Computed properties of K2SiCl6 (Fm-3m)

This crystal was modelled from Rb2SiCl6 (Fm-3m; itself a constructed crystal) by replacing Rb by K.

VASP relaxed the cell in HSE06, with PBE PAW potentials (Si, Cl, K_sv), a 450 eV cutoff, Gaussian smearing of 0.02 eV, 25% exact exchange screened at 0.2 1/Å. A copy was also relaxed with r2SCAN (VASP), the machine-learned potential PET-OMat-S and MS2 (GPAW).

Computing times, on virtual CPUs of a shared Intel Xeon server
Method | k-points | One run
HSE06 (VASP) | 4×4×4 | not given
r2SCAN (VASP) | 4×4×4 | not given
MS2 (GPAW) | 4×4×4 | 3.1 min on 2 CPUs
RS-DDH (VASP) | 3×3×3 | not given
HSE06+BSE (VASP) | 4×4×4 | not given
PET-OMat-S | n/a | under 1 s on 1 CPU
One run is the wall time to compute the 9-atom cell from scratch, at fixed geometry with those k-points, plus any analysis of its bands, orbitals and charges, which differs between methods. One run of RS-DDH (VASP) leaves out the run for its permittivity. The time of a method with +BSE in its name includes its semilocal bands and screening, but not the run whose gap it borrows.

The crystal is cubic, Fm-3m (No. 225), with a = 9.787 Å. Its sites are Si 4a (0, 0, 0); Cl 24e (0, 0, 0.226); K 8c (1/4, 1/4, 1/4). Si has 6 Cl at 2.21 Å.

At 0 K, PBEsol in the program VASP finds no imaginary vibration at the zone centre, though N12 in the program VASP finds it unstable, with imaginary vibration at the zone centre (down to 63i cm⁻¹).

Property | Method and value
Band gap (eV) | HSE06 gives 4.63, r2SCAN gives 3.56, MS2 gives 3.72
Formation energy (eV/atom) | HSE06 gives −1.592, r2SCAN gives −1.734, PET-OMat-S gives −1.687, MS2 gives −1.626
Volume per atom (Å³) | HSE06 gives 26.04, r2SCAN gives 24.92, PET-OMat-S gives 26.90, MS2 gives 25.30
Bulk modulus (GPa) | PET-OMat-S gives 12
Harmonic-mean electron mass (m_e) | r2SCAN gives 0.543
Shear modulus (GPa) | PET-OMat-S gives 7
Debye temperature from elasticity (K) | PET-OMat-S gives 195

In HSE06 the gap is direct; the valence edge is mainly Cl p; the conduction edge is mainly Si s and Cl p. The hybrid RS-DDH in the program VASP disagrees on the band gap, giving 6.22 eV. Excitons were added by the Bethe-Salpeter equation (HSE06+BSE, in VASP), on PBEsol bands moved rigidly to the gap of HSE06. In tests, such excitons' binding energies lay up to 35% above those of published calculations. The ions are held still. In a polar crystal their screening weakens the real binding, at times severalfold if it is well under 1 eV. The equation's k-mesh and limited bands can put its refractive index 5% off, or 10% near the absorption edge. HSE06's gap is often 1 to 3 eV too narrow in a wide-gap crystal, and about 1 eV in a thin film, which puts the excitons too low by as much, and an index up to 15% too high. In HSE06+BSE, the lowest direct exciton's binding energy is 1.36 eV and the mean refractive index at 589 nm is 1.83. The binding energy counts from the smallest direct gap, and that exciton is dark or weak.